Relaxed structures: Im-3m Na(100) on P-3m1 Ta2C(01-11)

3 cells of Na(100) on 3 of Ta2C(01-11), with [01-1] along [1-213]; the film is strained by +2.6% and −2.9% in the plane and +0.5% along its normal. The learned potential PET-MAD placed the film on the substrate, for up to three pairs of terminations. DFT then relaxed up to 6 Å on each side of the interface, with the rest of the substrate held and the rest of the film rigid, and the same atoms of each slab alone.

The interface (C15Na18Ta30), relaxed in r2SCAN+rVV10:
63
Lattice="-1.5513 5.6192 0 -9.3079 0 0 0 0 35.84" pbc="T T F"
Ta -9.306 1.061 7.032
Ta -6.203 1.061 7.032
Ta -3.1 1.061 7.032
C -9.307 5.227 6.99
C -6.204 5.227 6.99
C -3.102 5.227 6.99
Ta -7.757 3.74 7.291
Ta -4.654 3.74 7.291
Ta -1.552 3.74 7.291
Ta -9.308 5.383 9.293
Ta -6.205 5.383 9.293
Ta -3.103 5.383 9.293
C -7.757 3.861 9.411
C -4.654 3.861 9.411
C -1.551 3.861 9.411
Ta -9.309 2.329 9.589
Ta -6.207 2.329 9.589
Ta -3.104 2.329 9.589
Ta -7.757 4.098 11.594
Ta -4.654 4.098 11.594
Ta -1.551 4.098 11.594
C -9.308 2.57 11.782
C -6.205 2.57 11.782
C -3.103 2.57 11.782
Ta -7.757 1.042 11.97
Ta -4.654 1.042 11.97
Ta -1.551 1.042 11.97
Ta -9.316 2.813 13.954
Ta -6.209 2.815 13.97
Ta -3.108 2.81 13.96
C -7.764 1.269 14.137
C -4.66 1.266 14.148
C -1.562 1.263 14.137
Ta -7.765 5.36 14.301
Ta -4.67 5.354 14.304
Ta -1.562 5.362 14.292
Ta -7.778 1.436 16.261
Ta -4.663 1.421 16.283
Ta -1.576 1.422 16.262
Ta -3.096 4.05 16.596
Ta -9.323 4.071 16.573
C -7.768 5.544 16.564
C -4.668 5.529 16.576
C -1.566 5.565 16.598
Ta -6.218 4.037 16.661
Na -6.368 0.521 18.956
Na -9.571 2.068 19.024
Na -2.973 0 19.094
Na -3.837 2.697 19.477
Na -7.052 3.415 20.421
Na -10.644 4.867 20.536
Na -6.235 0.636 22.539
Na -0.763 2.182 22.583
Na -4.307 4.371 22.597
Na -3.519 1.465 24.754
Na -7.138 3.338 24.754
Na -1.45 5.211 24.754
Na -6.362 0.531 26.82
Na -0.674 2.404 26.82
Na -4.294 4.277 26.82
Na -3.513 1.468 28.989
Na -7.133 3.341 28.989
Na -1.444 5.214 28.989

The strained slab of Im-3m Na(100) alone (Na18), relaxed in r2SCAN+rVV10:
18
Lattice="-1.5513 5.6192 0 -9.3079 0 0 0 0 24" pbc="T T F"
Na -6.392 0.55 6.725
Na -0.702 2.427 6.731
Na -4.322 4.303 6.726
Na -3.554 1.497 8.896
Na -7.168 3.368 8.893
Na -1.479 5.237 8.895
Na -6.398 0.554 10.968
Na -0.704 2.425 10.963
Na -4.326 4.304 10.965
Na -3.547 1.491 13.039
Na -7.167 3.364 13.039
Na -1.479 5.237 13.039
Na -6.391 0.557 15.106
Na -0.703 2.43 15.106
Na -4.322 4.303 15.106
Na -3.541 1.494 17.274
Na -7.161 3.367 17.274
Na -1.473 5.24 17.274
